Relaxed crystal structures

Ti6CN5 (C2/m), relaxed in r2SCAN:
{"group": "C2/m", "cell": {"a": 5.203, "b": 9.013, "c": 5.206, "beta": 109.52}, "sites": [["Ti", "4i", 0.2461, 0, 0.7578], ["Ti", "8j", 0.2459, 0.1641, 0.2498], ["C", "2a", 0, 0, 0], ["N", "2d", 0, 0.5, 0.5], ["N", "4g", 0, 0.3331, 0], ["N", "4h", 0, 0.1661, 0.5]]}

CeTiGe (I4/mmm), relaxed in r2SCAN:
{"group": "I4/mmm", "cell": {"a": 4.17, "c": 15.804}, "sites": [["Ce", "4e", 0, 0, 0.1726], ["Ti", "4c", 0, 0.5, 0], ["Ge", "4e", 0, 0, 0.3837]]}

ErTiGe (P4/nmm), relaxed in r2SCAN:
{"group": "P4/nmm", "origin": 2, "cell": {"a": 4.015, "c": 7.628}, "sites": [["Er", "2c", 0.25, 0.25, 0.3473], ["Ti", "2a", 0.75, 0.25, 0], ["Ge", "2c", 0.25, 0.25, 0.7535]]}
